Relaxed structures: C2/m NbAs2(20-1) on F-43m CdTe(100)

4 cells of NbAs2(20-1) on 4 of CdTe(100), with [010] along [001]; the film is strained by −4.1% and −4.8% in the plane and +2.4% along its normal. The learned potential PET-MAD placed the film on the substrate, for up to three pairs of terminations. DFT then relaxed up to 6 Å on each side of the interface, with the rest of the substrate held and the rest of the film rigid, and the same atoms of each slab alone.

The interface (48 As, 28 Cd, 24 Nb and 28 Te atoms), relaxed in r2SCAN+rVV10:
128
Lattice="4.6152 4.6152 0 -9.2304 9.2304 0 0 0 50.4" pbc="T T F"
Te -0.024 2.299 7.037
Te -4.64 6.915 7.037
Cd 0.002 0.595 9.108
Cd 0.013 4.02 9.098
Cd -4.614 5.21 9.108
Cd -4.602 8.635 9.098
Te -2.304 4.622 10.622
Te 2.309 4.622 10.633
Te -6.919 9.237 10.622
Te -2.306 9.238 10.633
Cd -2.283 6.926 12.277
Cd 2.286 6.935 12.279
Cd -6.899 11.541 12.277
Cd -2.329 11.551 12.279
Te 0 2.308 13.899
Te -4.615 6.923 13.899
Te 0 6.923 13.899
Te -4.615 11.538 13.899
Cd 0 0 15.531
Cd -4.615 4.615 15.531
Cd 0 4.615 15.531
Cd -4.615 9.23 15.531
Te -2.308 4.615 17.163
Te 2.308 4.615 17.163
Te -6.923 9.23 17.163
Te -2.308 9.23 17.163
Cd -2.308 2.308 18.795
Cd 2.308 2.308 18.795
Cd -6.923 6.923 18.795
Cd -2.308 6.923 18.795
Te 0 2.308 20.426
Te -4.615 6.923 20.426
Te 0 6.923 20.426
Te -4.615 11.538 20.426
Cd 0 0 22.058
Cd -4.615 4.615 22.058
Cd 0 4.615 22.058
Cd -4.615 9.23 22.058
Te -2.308 4.615 23.69
Te 2.308 4.615 23.69
Te -6.923 9.23 23.69
Te -2.308 9.23 23.69
Cd -2.254 2.348 25.27
Cd -2.173 6.891 25.345
Cd -6.949 6.951 25.303
Cd -6.856 11.494 25.324
Te 0.023 2.322 26.893
Te -4.599 6.857 26.867
Te 0.144 7.059 27.043
Te -4.579 11.534 27.005
Cd 0.884 4.559 28.387
Cd -4.246 9.148 28.569
Cd 3.855 4.762 28.696
Cd -0.64 9.337 28.706
Te -7.107 8.991 29.09
Te -2.014 5.242 29.158
As -2.229 9.956 30.909
As -1.119 1.843 30.983
As 1.235 4.205 31.027
As -4.47 7.649 30.973
As -3.787 4.432 31.103
As -1.346 6.876 31.128
As -4.932 12.575 31.084
As -7.127 10.336 31.252
Nb -7.002 7.837 31.837
Nb -1.282 4.366 31.885
Nb 1.071 6.645 31.947
Nb -4.675 10.129 31.869
Nb 0.634 2.437 32.969
Nb 2.976 4.729 32.995
Nb -5.091 5.897 32.961
Nb -2.781 8.203 32.978
As -2.607 5.723 33.639
As -0.296 8.046 33.629
As -8.376 9.165 33.613
As -6.06 11.491 33.625
As -5.303 8.412 33.829
As -2.997 10.734 33.818
As -1.855 2.642 33.867
As 0.45 4.939 33.859
As 0.517 2.582 35.742
As 2.826 4.89 35.746
As -5.253 6.05 35.734
As -2.945 8.356 35.74
As -2.201 5.298 35.953
As 0.107 7.606 35.953
As -7.97 8.759 35.953
As -5.662 11.067 35.953
Nb -1.999 2.79 36.581
Nb 0.309 5.098 36.581
Nb -5.46 8.559 36.581
Nb -3.153 10.867 36.581
Nb -0.093 0.889 37.743
Nb 2.214 3.197 37.743
Nb -3.555 6.659 37.743
Nb -1.247 8.966 37.743
As -3.353 4.148 38.371
As -1.045 6.456 38.371
As -6.814 9.917 38.371
As -4.507 12.225 38.371
As -0.292 3.398 38.592
As 2.015 5.705 38.592
As -6.061 6.859 38.592
As -3.754 9.167 38.592
As -0.237 1.034 40.486
As 2.071 3.342 40.486
As -3.698 6.803 40.486
As -1.391 9.111 40.486
As -2.941 3.739 40.655
As -0.633 6.047 40.655
As -6.402 9.508 40.655
As -4.095 11.816 40.655
Nb -0.458 3.565 41.34
Nb 1.85 5.873 41.34
Nb -6.227 7.027 41.34
Nb -3.919 9.334 41.34
Nb 1.527 1.578 42.453
Nb 3.835 3.886 42.453
Nb -4.242 5.04 42.453
Nb -1.934 7.347 42.453
As -1 1.801 43.309
As 1.307 4.109 43.309
As -4.462 7.57 43.309
As -2.154 9.878 43.309
As -1.78 4.889 43.401
As 0.527 7.197 43.401
As -7.549 8.351 43.401
As -5.242 10.658 43.401

The strained slab of C2/m NbAs2(20-1) alone (48 As and 24 Nb atoms), relaxed in r2SCAN+rVV10:
72
Lattice="4.6152 4.6152 0 -9.2304 9.2304 0 0 0 25.92" pbc="T T F"
As -1 1.843 6.921
As 1.307 4.15 6.921
As -3.732 4.574 6.899
As -1.424 6.881 6.899
As -4.461 7.61 6.922
As -2.153 9.918 6.922
As -7.192 10.341 6.897
As -4.885 12.649 6.897
Nb -1.256 4.405 7.775
Nb 1.051 6.713 7.775
Nb -7.026 7.868 7.774
Nb -4.719 10.175 7.774
Nb 0.703 2.447 8.925
Nb 3.011 4.754 8.925
Nb -5.066 5.908 8.926
Nb -2.759 8.216 8.926
As -2.579 5.729 9.551
As -0.271 8.036 9.551
As -8.348 9.19 9.552
As -6.04 11.498 9.552
As -1.831 2.674 9.743
As 0.476 4.981 9.743
As -5.294 8.443 9.744
As -2.986 10.751 9.744
As 0.546 2.605 11.666
As 2.853 4.912 11.666
As -5.223 6.066 11.666
As -2.915 8.373 11.666
As -2.168 5.315 11.879
As 0.139 7.623 11.879
As -7.937 8.777 11.879
As -5.63 11.085 11.879
Nb -1.966 2.807 12.507
Nb 0.341 5.115 12.507
Nb -5.428 8.576 12.507
Nb -3.12 10.884 12.507
Nb -0.061 0.907 13.669
Nb 2.247 3.215 13.669
Nb -3.522 6.676 13.669
Nb -1.215 8.984 13.669
As -3.32 4.166 14.297
As -1.013 6.473 14.297
As -6.782 9.935 14.297
As -4.474 12.242 14.297
As -0.26 3.415 14.518
As 2.048 5.723 14.518
As -6.029 6.877 14.518
As -3.721 9.184 14.518
As -0.204 1.052 16.412
As 2.104 3.359 16.412
As -3.666 6.821 16.412
As -1.358 9.128 16.412
As -2.908 3.757 16.581
As -0.601 6.064 16.581
As -6.37 9.526 16.581
As -4.062 11.833 16.581
Nb -0.425 3.583 17.266
Nb 1.882 5.89 17.266
Nb -6.194 7.044 17.266
Nb -3.887 9.352 17.266
Nb 1.56 1.596 18.38
Nb 3.867 3.903 18.38
Nb -4.209 5.057 18.38
Nb -1.902 7.365 18.38
As -0.968 1.818 19.235
As 1.34 4.126 19.235
As -4.429 7.588 19.235
As -2.121 9.895 19.235
As -1.748 4.907 19.328
As 0.56 7.214 19.328
As -7.517 8.368 19.328
As -5.209 10.676 19.328

The interface (48 As, 28 Cd, 24 Nb and 28 Te atoms), relaxed in r2SCAN+rVV10:
128
Lattice="4.6152 4.6152 0 -9.2304 9.2304 0 0 0 50.4" pbc="T T F"
Cd 2.305 2.304 7.643
Cd -2.311 6.919 7.643
Te -0.323 2.311 7.679
Te -4.938 6.926 7.679
Te 0.319 6.923 7.675
Te -4.296 11.539 7.675
Cd 0 0.001 9.355
Cd -4.615 4.616 9.355
Cd 0 4.618 9.359
Cd -4.615 9.233 9.359
Te -2.309 4.63 11.005
Te 2.308 4.602 11.005
Te -6.925 9.245 11.005
Te -2.307 9.217 11.005
Cd -2.308 2.308 12.63
Cd 2.308 2.308 12.63
Cd -6.923 6.923 12.63
Cd -2.308 6.923 12.63
Te 0 2.308 14.262
Te -4.615 6.923 14.262
Te 0 6.923 14.262
Te -4.615 11.538 14.262
Cd 0 0 15.894
Cd -4.615 4.615 15.894
Cd 0 4.615 15.894
Cd -4.615 9.23 15.894
Te -2.308 4.615 17.526
Te 2.308 4.615 17.526
Te -6.923 9.23 17.526
Te -2.308 9.23 17.526
Cd -2.308 2.308 19.157
Cd 2.308 2.308 19.157
Cd -6.923 6.923 19.157
Cd -2.308 6.923 19.157
Te 0 2.308 20.789
Te -4.615 6.923 20.789
Te 0 6.923 20.789
Te -4.615 11.538 20.789
Cd 0 0 22.421
Cd -4.615 4.615 22.421
Cd 0 4.615 22.421
Cd -4.615 9.23 22.421
Te -2.281 4.628 24.016
Te -6.932 9.21 24.047
Te -2.326 9.154 23.997
Te 2.299 4.675 24.103
Cd -2.342 11.456 25.603
Cd -2.326 2.415 25.74
Cd -2.291 6.887 25.711
Cd -6.869 11.525 25.651
Te -4.669 6.452 27.201
Te -0.021 7.375 27.312
Te -4.595 11.651 27.291
Te 0.022 2.194 27.433
Cd 0.611 4.819 28.059
Cd -4.695 9.021 28.107
As 2.498 4.666 30.233
As 0.188 2.343 30.423
As -2.855 3.134 30.417
As -3.244 8.154 30.414
As -6.386 8.963 30.439
As -0.588 5.418 30.483
As -5.561 5.831 30.459
As -4.05 11.245 30.548
Nb -3.101 5.656 31.267
Nb -0.772 7.968 31.259
Nb -8.908 9.144 31.261
Nb -6.59 11.458 31.274
Nb -1.156 3.705 32.425
Nb 1.176 6.004 32.373
Nb -6.912 7.194 32.426
Nb -4.616 9.484 32.426
As -4.422 6.992 33.032
As -2.118 9.308 33.02
As -0.97 1.228 33.052
As 1.332 3.537 33.05
As -3.68 3.923 33.237
As -1.358 6.241 33.239
As -4.835 12.018 33.232
As -7.157 9.721 33.253
As 0.999 6.18 35.147
As -1.309 3.873 35.158
As -7.073 7.332 35.158
As -4.766 9.636 35.159
As -0.561 0.815 35.367
As 1.746 3.122 35.367
As -4.023 6.584 35.367
As -1.715 8.891 35.367
Nb -3.821 4.076 35.995
Nb -1.513 6.383 35.995
Nb -7.282 9.845 35.995
Nb -4.975 12.152 35.995
Nb -1.915 2.175 37.157
Nb 0.392 4.483 37.157
Nb -5.377 7.944 37.157
Nb -3.069 10.252 37.157
As 0.594 1.973 37.785
As 2.902 4.28 37.785
As -5.175 5.434 37.785
As -2.867 7.742 37.785
As -2.115 4.684 38.006
As 0.193 6.991 38.006
As -7.883 8.145 38.006
As -5.576 10.453 38.006
As -2.059 2.32 39.9
As 0.249 4.628 39.9
As -5.52 8.089 39.9
As -3.213 10.396 39.9
As 1.006 1.563 40.069
As 3.314 3.871 40.069
As -4.763 5.025 40.069
As -2.455 7.333 40.069
Nb -2.28 4.851 40.754
Nb 0.028 7.158 40.754
Nb -8.049 8.312 40.754
Nb -5.741 10.62 40.754
Nb -0.295 2.864 41.868
Nb 2.013 5.171 41.868
Nb -6.064 6.325 41.868
Nb -3.756 8.633 41.868
As -2.822 3.087 42.724
As -0.515 5.394 42.724
As -6.284 8.856 42.724
As -3.976 11.163 42.724
As -0.141 0.406 42.816
As 2.167 2.714 42.816
As -3.602 6.175 42.816
As -1.295 8.483 42.816
